Relaxed point defects in LuVO4 (Cmcm)

Each is one defect in a periodic cell, named by the atoms that it adds and removes. Nearby atoms may have rearranged, and its site needn't be the most stable one. Unless it was free, the lattice is the bulk crystal's, which may come from another functional.

One V vacancy (Lu16O64V15, net moment 1 μB), relaxed in r2SCAN:
95
Lattice="11.5277 0 0 5.7639 -8.5933 6.9246 -11.5277 0 -13.8493" pbc="T T T"
Lu -5.749 -0.023 -13.808
V -2.848 -1.177 -12.068
O -4.319 -0.218 -12.078
O -1.346 -0.219 -12.067
V -8.627 -1.165 -12.047
O -7.145 -0.225 -12.049
O 1.419 -0.176 -12.037
O -8.677 -2.124 -10.686
O -2.822 -2.102 -10.682
Lu 2.863 -4.313 -10.351
Lu -2.835 -4.283 -10.298
Lu 0.024 -0.359 -10.325
O 0.002 -2.411 -10.069
O -5.74 -2.129 -9.997
O 4.283 -4.062 -8.654
O 1.479 -4.183 -8.575
O -4.304 -4.08 -8.64
V -0.002 -3.231 -8.585
V -5.758 -3.102 -8.644
O -1.462 -4.142 -8.536
O -5.744 -2.155 -7.274
O 0.05 -2.134 -7.338
O -2.98 -6.506 -7.229
O 2.898 -6.481 -7.231
Lu -5.698 -8.556 -6.872
Lu 2.909 -4.32 -6.922
Lu -5.724 -0.01 -6.883
Lu -3.062 -4.332 -6.734
O 0.008 -6.471 -6.505
O 2.955 -2.172 -6.532
O -2.822 -2.119 -6.519
O 5.473 -6.239 -6.319
V 0.028 -5.474 -5.164
O -1.404 -4.506 -5.161
O 1.518 -4.503 -5.191
V -2.831 -1.155 -5.17
V 2.937 -1.229 -5.157
O -1.355 -0.175 -5.207
O 7.199 -0.204 -5.158
O 5.011 -5.96 -5.134
O 4.301 -4.767 -5.125
O -4.16 -4.433 -5.065
O 1.444 -0.292 -5.143
O 4.388 -0.238 -5.15
O 0.078 -6.397 -3.766
O 2.973 -2.22 -3.818
O -2.756 -2.039 -3.764
Lu 8.579 -4.247 -3.49
Lu 0.046 -8.553 -3.415
Lu 2.773 -4.336 -3.359
Lu -0.013 -0.07 -3.433
O 2.986 -6.488 -3.076
O 8.675 -6.427 -3.035
O 0.057 -2.216 -3.025
O 5.811 -2.125 -3.026
O 7.183 -8.394 -1.773
O -1.369 -8.359 -1.701
O 1.464 -8.363 -1.689
O 4.431 -8.407 -1.728
V 2.956 -7.434 -1.703
V 8.668 -7.416 -1.713
O 4.281 -4.081 -1.723
O 7.23 -4.085 -1.662
V 5.766 -3.119 -1.694
O 1.479 -4.103 -1.601
O 10.085 -4.044 -1.588
V 0.011 -3.106 -1.614
O 2.972 -6.464 -0.352
O 8.623 -6.501 -0.319
O 5.741 -2.191 -0.306
O 0.03 -2.077 -0.288
Lu 5.837 -8.57 0.035
Lu 2.954 -4.299 0.062
Lu 8.626 -4.336 0.051
O 5.816 -6.411 0.417
O 11.536 -6.445 0.408
O 8.658 -2.16 0.446
O 2.894 -2.124 0.445
O 1.499 -4.519 1.745
V 5.797 -5.496 1.813
V 11.541 -5.475 1.76
O 4.311 -4.536 1.82
O 7.26 -4.523 1.836
O 10.061 -4.525 1.773
O 5.797 -6.492 3.143
O 11.557 -6.413 3.138
Lu 11.569 -8.579 3.5
O 14.429 -6.472 3.886
O 8.667 -6.441 3.887
O 7.175 -8.392 5.209
O 10.142 -8.36 5.242
O 12.963 -8.394 5.25
V 8.65 -7.418 5.235
V 14.432 -7.429 5.249
O 4.404 -8.357 5.269
